Relaxed structures: BeTl2GeTe4

In BeTl2GeTe4, one Be atom in 4 was replaced by Al, In or Bi. All runs used one cell of 32 atoms, in which the atoms and the lattice relaxed.

BeTl2GeTe4 (I-42m), relaxed in r2SCAN:
{"group": "I-42m", "cell": {"a": 8.56, "c": 6.669}, "sites": [["Be", "2a", 0, 0, 0], ["Ge", "2b", 0, 0, 0.5], ["Te", "8i", 0.1601, 0.1601, 0.2389], ["Tl", "4c", 0, 0.5, 0]]}

BeTl2GeTe4 (I-42m), relaxed in PBEsol:
{"group": "I-42m", "cell": {"a": 8.331, "c": 6.542}, "sites": [["Be", "2a", 0, 0, 0], ["Ge", "2b", 0, 0, 0.5], ["Te", "8i", 0.166, 0.166, 0.2354], ["Tl", "4c", 0, 0.5, 0]]}

BeTl2GeTe4 (I-42m), relaxed in r2SCAN+SOC:
{"group": "I-42m", "cell": {"a": 8.547, "c": 6.662}, "sites": [["Be", "2a", 0, 0, 0], ["Ge", "2b", 0, 0, 0.5], ["Te", "8i", 0.1607, 0.1607, 0.2381], ["Tl", "4c", 0, 0.5, 0]]}

Al substituting for Be in BeTl2GeTe4 (I-42m), 1 in 4, relaxed in r2SCAN:
{"group": "I-4m2", "cell": {"a": 12.143, "c": 13.424}, "sites": [["Al", "2a", 0, 0, 0], ["Be", "2b", 0, 0, 0.5], ["Be", "2c", 0, 0.5, 0.25], ["Be", "2d", 0, 0.5, 0.75], ["Ge", "4e", 0, 0, 0.2545], ["Ge", "4f", 0, 0.5, 0.0005], ["Te", "8i", 0, 0.1614, 0.6168], ["Te", "8i", 0, 0.1671, 0.1265], ["Te", "8i", 0, 0.3399, 0.3688], ["Te", "8i", 0, 0.34, 0.8692], ["Tl", "8g", 0.2456, 0.2456, 0.5], ["Tl", "8h", 0.2449, 0.2551, 0.75]]}

Al substituting for Be in BeTl2GeTe4 (I-42m), 1 in 4, relaxed in PBEsol:
{"group": "I-4m2", "cell": {"a": 11.805, "c": 13.192}, "sites": [["Al", "2a", 0, 0, 0], ["Be", "2b", 0, 0, 0.5], ["Be", "2c", 0, 0.5, 0.25], ["Be", "2d", 0, 0.5, 0.75], ["Ge", "4e", 0, 0, 0.2548], ["Ge", "4f", 0, 0.5, 0.0004], ["Te", "8i", 0, 0.1673, 0.615], ["Te", "8i", 0, 0.1742, 0.1264], ["Te", "8i", 0, 0.334, 0.3672], ["Te", "8i", 0, 0.3342, 0.8675], ["Tl", "8g", 0.2478, 0.2478, 0.5], ["Tl", "8h", 0.246, 0.254, 0.75]]}

Al substituting for Be in BeTl2GeTe4 (I-42m), 1 in 4, relaxed in HSE06:
{"group": "I-4m2", "cell": {"a": 12.131, "c": 13.388}, "sites": [["Al", "2a", 0, 0, 0], ["Be", "2b", 0, 0, 0.5], ["Be", "2c", 0, 0.5, 0.25], ["Be", "2d", 0, 0.5, 0.75], ["Ge", "4e", 0, 0, 0.2546], ["Ge", "4f", 0, 0.5, 0.0004], ["Te", "8i", 0, 0.161, 0.6164], ["Te", "8i", 0, 0.1667, 0.1269], ["Te", "8i", 0, 0.3407, 0.3688], ["Te", "8i", 0, 0.3409, 0.8691], ["Tl", "8g", 0.2452, 0.2452, 0.5], ["Tl", "8h", 0.2452, 0.2548, 0.75]]}

In substituting for Be in BeTl2GeTe4 (I-42m), 1 in 4, relaxed in r2SCAN:
{"group": "I-4m2", "cell": {"a": 12.139, "c": 13.554}, "sites": [["Be", "2b", 0, 0, 0.5], ["Be", "2c", 0, 0.5, 0.25], ["Be", "2d", 0, 0.5, 0.75], ["Ge", "4e", 0, 0, 0.2589], ["Ge", "4f", 0, 0.5, 0.0005], ["In", "2a", 0, 0, 0], ["Te", "8i", 0, 0.162, 0.6145], ["Te", "8i", 0, 0.1736, 0.1388], ["Te", "8i", 0, 0.3403, 0.3688], ["Te", "8i", 0, 0.3404, 0.8695], ["Tl", "8g", 0.2462, 0.2462, 0.5], ["Tl", "8h", 0.2435, 0.2565, 0.75]]}

In substituting for Be in BeTl2GeTe4 (I-42m), 1 in 4, relaxed in PBEsol:
{"group": "I-4m2", "cell": {"a": 11.801, "c": 13.317}, "sites": [["Be", "2b", 0, 0, 0.5], ["Be", "2c", 0, 0.5, 0.25], ["Be", "2d", 0, 0.5, 0.75], ["Ge", "4e", 0, 0, 0.2594], ["Ge", "4f", 0, 0.5, 0.0003], ["In", "2a", 0, 0, 0], ["Te", "8i", 0, 0.1681, 0.6126], ["Te", "8i", 0, 0.1808, 0.1387], ["Te", "8i", 0, 0.3345, 0.3669], ["Te", "8i", 0, 0.3348, 0.8678], ["Tl", "8g", 0.2492, 0.2492, 0.5], ["Tl", "8h", 0.2438, 0.2562, 0.75]]}

In substituting for Be in BeTl2GeTe4 (I-42m), 1 in 4, relaxed in HSE06:
{"group": "I-4m2", "cell": {"a": 12.125, "c": 13.529}, "sites": [["Be", "2b", 0, 0, 0.5], ["Be", "2c", 0, 0.5, 0.25], ["Be", "2d", 0, 0.5, 0.75], ["Ge", "4e", 0, 0, 0.2591], ["Ge", "4f", 0, 0.5, 0.0004], ["In", "2a", 0, 0, 0], ["Te", "8i", 0, 0.1614, 0.6143], ["Te", "8i", 0, 0.1731, 0.1399], ["Te", "8i", 0, 0.341, 0.3686], ["Te", "8i", 0, 0.3416, 0.8693], ["Tl", "8g", 0.2456, 0.2456, 0.5], ["Tl", "8h", 0.2442, 0.2558, 0.75]]}

Bi substituting for Be in BeTl2GeTe4 (I-42m), 1 in 4, relaxed in r2SCAN:
{"group": "I-4m2", "cell": {"a": 12.136, "c": 13.722}, "sites": [["Be", "2b", 0, 0, 0.5], ["Be", "2c", 0, 0.5, 0.25], ["Be", "2d", 0, 0.5, 0.75], ["Bi", "2a", 0, 0, 0], ["Ge", "4e", 0, 0, 0.2634], ["Ge", "4f", 0, 0.5, 0.0002], ["Te", "8i", 0, 0.1634, 0.6117], ["Te", "8i", 0, 0.1797, 0.15], ["Te", "8i", 0, 0.3412, 0.3697], ["Te", "8i", 0, 0.3415, 0.8695], ["Tl", "8g", 0.2444, 0.2444, 0.5], ["Tl", "8h", 0.241, 0.259, 0.75]]}

Bi substituting for Be in BeTl2GeTe4 (I-42m), 1 in 4, relaxed in PBEsol:
{"group": "I-4m2", "cell": {"a": 11.779, "c": 13.497}, "sites": [["Be", "2b", 0, 0, 0.5], ["Be", "2c", 0, 0.5, 0.25], ["Be", "2d", 0, 0.5, 0.75], ["Bi", "2a", 0, 0, 0], ["Ge", "4e", 0, 0, 0.2638], ["Ge", "4f", 0, 0.5, 0.0002], ["Te", "8i", 0, 0.1697, 0.6101], ["Te", "8i", 0, 0.1868, 0.1491], ["Te", "8i", 0, 0.3351, 0.3674], ["Te", "8i", 0, 0.3355, 0.8679], ["Tl", "8g", 0.2487, 0.2487, 0.5], ["Tl", "8h", 0.2414, 0.2586, 0.75]]}

Bi substituting for Be in BeTl2GeTe4 (I-42m), 1 in 4, relaxed in r2SCAN+SOC:
{"group": "I-4m2", "cell": {"a": 12.113, "c": 13.736}, "sites": [["Be", "2b", 0, 0, 0.5], ["Be", "2c", 0, 0.5, 0.25], ["Be", "2d", 0, 0.5, 0.75], ["Bi", "2a", 0, 0, 0], ["Ge", "4e", 0, 0, 0.2646], ["Ge", "4f", 0, 0.5, 0.5003], ["Te", "8i", 0, 0.1634, 0.6113], ["Te", "8i", 0, 0.1795, 0.1536], ["Te", "8i", 0, 0.3406, 0.3693], ["Te", "8i", 0, 0.3407, 0.869], ["Tl", "8g", 0.2451, 0.2451, 0.5], ["Tl", "8h", 0.241, 0.259, 0.75]]}

Bi substituting for Be in BeTl2GeTe4 (I-42m), 1 in 4, relaxed in HSE06:
{"group": "I-4m2", "cell": {"a": 12.136, "c": 13.664}, "sites": [["Be", "2b", 0, 0, 0.5], ["Be", "2c", 0, 0.5, 0.25], ["Be", "2d", 0, 0.5, 0.75], ["Bi", "2a", 0, 0, 0], ["Ge", "4e", 0, 0, 0.2634], ["Ge", "4f", 0, 0.5, 0.0002], ["Te", "8i", 0, 0.1624, 0.6117], ["Te", "8i", 0, 0.1786, 0.1508], ["Te", "8i", 0, 0.3418, 0.3693], ["Te", "8i", 0, 0.3423, 0.8693], ["Tl", "8g", 0.2444, 0.2444, 0.5], ["Tl", "8h", 0.2415, 0.2585, 0.75]]}
